Relaxed structures: Pm-3m SmRh(110) on I4/mmm Bi2O2Te(103)

6 cells of SmRh(110) on 3 of Bi2O2Te(103), with [001] along [3-3-1]; the film is strained by +2.6% and −0.6% in the plane and −0.8% along its normal. The learned potential PET-MAD placed the film on the substrate, for up to three pairs of terminations. DFT then relaxed up to 6 Å on each side of the interface, with the rest of the substrate held and the rest of the film rigid, and the same atoms of each slab alone.

The interface (48 Bi, 48 O, 30 Rh, 30 Sm and 24 Te atoms), relaxed in r2SCAN+rVV10:
180
Lattice="-5.9695 -8.714 0 5.9695 -8.714 0 0 0 48" pbc="T T F"
O -2.002 -10.822 7.315
O 1.978 -10.822 7.315
O -0.012 -2.108 7.315
Bi -2 -13.008 7.832
Bi 1.98 -13.008 7.832
Bi -0.01 -4.294 7.832
Te -0.007 -15.702 7.935
Te -1.997 -6.988 7.935
Te 1.983 -6.988 7.935
Bi -4.012 -9.978 8.089
Bi -0.033 -9.978 8.089
Bi 3.947 -9.978 8.089
O -0.009 -12.143 8.618
O -1.999 -3.429 8.618
O 1.98 -3.429 8.618
O -1.994 -13.392 10.031
O 1.986 -13.392 10.031
O -0.004 -4.678 10.031
Bi -3.977 -6.981 10.476
Bi 0.002 -6.981 10.476
Bi 3.982 -6.981 10.476
Te -1.982 -9.761 10.717
Te 1.998 -9.761 10.717
Te 0.008 -1.047 10.717
Bi -0.003 -12.592 10.97
Bi -1.993 -3.879 10.97
Bi 1.987 -3.879 10.97
O 0.002 -14.762 11.479
O -1.988 -6.049 11.479
O 1.992 -6.049 11.479
O -3.98 -7.472 12.899
O 0 -7.472 12.899
O 3.98 -7.472 12.899
Bi -3.98 -9.73 13.507
Bi 0 -9.73 13.507
Bi 3.98 -9.73 13.507
Te -1.99 -12.511 13.624
Te 1.99 -12.511 13.624
Te 0 -3.796 13.624
Bi 0 -15.291 13.741
Bi -1.99 -6.577 13.741
Bi 1.99 -6.577 13.741
O -1.99 -8.835 14.349
O 1.99 -8.835 14.349
O 0 -0.121 14.349
O -3.98 -10.198 15.798
O 0 -10.198 15.798
O 3.98 -10.198 15.798
Bi 0 -12.457 16.406
Bi -1.99 -3.743 16.406
Bi 1.99 -3.743 16.406
Te -3.98 -6.523 16.523
Te 0 -6.523 16.523
Te 3.98 -6.523 16.523
Bi -1.99 -9.303 16.64
Bi 1.99 -9.303 16.64
Bi 0 -0.589 16.64
O -1.99 -11.561 17.248
O 1.99 -11.561 17.248
O 0 -2.847 17.248
O 0 -12.925 18.697
O -1.99 -4.21 18.697
O 1.99 -4.21 18.697
Bi 0 -15.183 19.305
Bi -1.99 -6.469 19.305
Bi 1.99 -6.469 19.305
Te -3.98 -9.249 19.422
Te 0 -9.249 19.422
Te 3.98 -9.249 19.422
Bi -1.99 -12.029 19.539
Bi 1.99 -12.029 19.539
Bi 0 -3.315 19.539
O -1.99 -14.288 20.147
O 1.99 -14.288 20.147
O 0 -5.574 20.147
O 0 -15.651 21.597
O -1.99 -6.937 21.597
O 1.99 -6.937 21.597
Bi -1.99 -9.195 22.204
Bi 1.99 -9.195 22.204
Bi 0 -0.481 22.204
Te 0 -11.975 22.321
Te -1.99 -3.261 22.321
Te 1.99 -3.261 22.321
Bi -3.98 -6.042 22.438
Bi 0 -6.042 22.438
Bi 3.98 -6.042 22.438
O -3.98 -8.3 23.046
O 0 -8.3 23.046
O 3.98 -8.3 23.046
O -1.984 -9.59 24.502
O 2.015 -9.557 24.481
O -0.006 -0.834 24.455
Bi 1.91 -11.813 25.025
Te -0.009 -14.652 25.238
Bi -4.003 -8.806 25.228
Te 1.964 -5.989 25.246
Bi 0.214 -3.416 25.23
Bi -1.917 -11.915 25.313
Bi -0.002 -8.75 25.268
Bi 4.058 -8.73 25.262
Te -1.941 -6.059 25.394
O -3.973 -10.955 25.782
O 0.036 -10.918 25.794
O 3.96 -10.893 25.887
O 2.157 -12.4 27.15
O -2.171 -12.152 27.485
O 0.092 -3.6 27.454
Bi 1.988 -14.479 27.608
Bi 3.983 -11.488 27.998
Te -5.885 -8.769 28.262
Bi -4.009 -11.306 28.457
Bi -0.57 -12.928 28.848
O -2.272 -4.859 28.893
Bi 3.838 -6.935 29.038
Bi -0.291 -5.886 29.058
Te 1.617 -9.763 29.232
Te -2.418 -8.855 29.801
O 1.743 -5.666 30.194
O 1.305 -14.166 30.326
Sm -4.862 -7.483 31.074
Sm -2.733 -4.637 31.148
Sm -0.626 -1.702 31.165
Rh -3.817 -10.762 31.284
Sm -0.438 -10.561 31.336
Rh -1.228 -7.079 31.324
Sm -2.663 -13.344 31.412
Sm 1.488 -7.56 31.431
Rh 0.3 -4.522 31.464
Rh 2.676 -10.604 31.593
Rh 4.396 -7.629 31.698
Rh 0.166 -13.234 31.791
Sm -2.633 -8.962 33.602
Rh -5.594 -9.018 33.745
Rh -1.566 -3.181 33.744
Rh -1.605 -11.854 33.837
Rh 0.333 -9.042 33.827
Rh -3.612 -6.16 33.816
Sm -0.623 -6.047 33.811
Sm 1.36 -3.141 33.814
Sm -0.607 -14.846 33.869
Sm 1.426 -11.944 33.856
Sm 3.38 -9.062 33.863
Rh 2.368 -6.073 33.903
Sm -2.582 -13.371 36.213
Rh 0.403 -13.371 36.213
Rh -3.577 -10.466 36.213
Sm -0.592 -10.466 36.213
Rh 2.393 -10.466 36.213
Sm -4.572 -7.561 36.213
Rh -1.587 -7.561 36.213
Sm 1.398 -7.561 36.213
Rh 4.382 -7.561 36.213
Sm -2.582 -4.657 36.213
Rh 0.403 -4.657 36.213
Sm -0.592 -1.752 36.213
Sm -0.589 -14.82 38.533
Sm 1.401 -11.915 38.533
Sm -2.579 -9.011 38.533
Sm 3.39 -9.011 38.533
Sm -0.589 -6.106 38.533
Sm 1.401 -3.201 38.533
Rh -1.586 -11.921 38.621
Rh -5.565 -9.016 38.621
Rh 0.404 -9.016 38.621
Rh -3.576 -6.111 38.621
Rh 2.394 -6.111 38.621
Rh -1.586 -3.207 38.621
Rh 0.409 -13.374 40.668
Rh -3.57 -10.47 40.668
Rh 2.399 -10.47 40.668
Rh -1.581 -7.565 40.668
Rh 4.389 -7.565 40.668
Rh 0.409 -4.66 40.668
Sm -2.582 -13.367 40.909
Sm -0.592 -10.462 40.909
Sm -4.572 -7.558 40.909
Sm 1.398 -7.558 40.909
Sm -2.582 -4.653 40.909
Sm -0.592 -1.748 40.909

The strained slab of Pm-3m SmRh(110) alone (30 Rh and 30 Sm atoms), relaxed in r2SCAN+rVV10:
60
Lattice="-5.9695 -8.714 0 5.9695 -8.714 0 0 0 22.4" pbc="T T F"
Sm -2.552 -13.405 6.305
Sm -0.563 -10.499 6.305
Sm -4.541 -7.597 6.304
Sm 1.428 -7.595 6.304
Sm -2.554 -4.689 6.307
Sm -0.561 -1.786 6.304
Rh 0.474 -13.436 6.645
Rh -3.514 -10.526 6.645
Rh 2.469 -10.539 6.646
Rh -1.506 -7.636 6.645
Rh 4.458 -7.63 6.646
Rh 0.481 -4.73 6.646
Rh -1.561 -11.952 8.716
Rh -5.54 -9.048 8.719
Rh 0.43 -9.049 8.719
Rh -3.55 -6.144 8.717
Rh 2.421 -6.144 8.719
Rh -1.56 -3.24 8.718
Sm -0.568 -14.855 8.79
Sm 1.42 -11.951 8.791
Sm -2.558 -9.046 8.791
Sm 3.411 -9.047 8.79
Sm -0.568 -6.142 8.79
Sm 1.421 -3.237 8.79
Sm -2.568 -13.396 11.202
Rh 0.416 -13.396 11.202
Rh -3.563 -10.492 11.202
Sm -0.579 -10.492 11.202
Rh 2.406 -10.492 11.202
Sm -4.558 -7.587 11.202
Rh -1.574 -7.587 11.202
Sm 1.411 -7.587 11.202
Rh 4.396 -7.587 11.202
Sm -2.568 -4.682 11.202
Rh 0.416 -4.682 11.202
Sm -0.579 -1.778 11.202
Sm -0.576 -14.846 13.522
Sm 1.414 -11.941 13.522
Sm -2.566 -9.037 13.522
Sm 3.404 -9.037 13.522
Sm -0.576 -6.132 13.522
Sm 1.414 -3.227 13.522
Rh -1.572 -11.946 13.61
Rh -5.552 -9.042 13.61
Rh 0.418 -9.042 13.61
Rh -3.562 -6.137 13.61
Rh 2.407 -6.137 13.61
Rh -1.572 -3.232 13.61
Rh 0.423 -13.4 15.657
Rh -3.557 -10.495 15.657
Rh 2.413 -10.495 15.657
Rh -1.567 -7.591 15.657
Rh 4.402 -7.591 15.657
Rh 0.423 -4.686 15.657
Sm -2.569 -13.393 15.898
Sm -0.579 -10.488 15.898
Sm -4.558 -7.583 15.898
Sm 1.411 -7.583 15.898
Sm -2.569 -4.678 15.898
Sm -0.579 -1.774 15.898
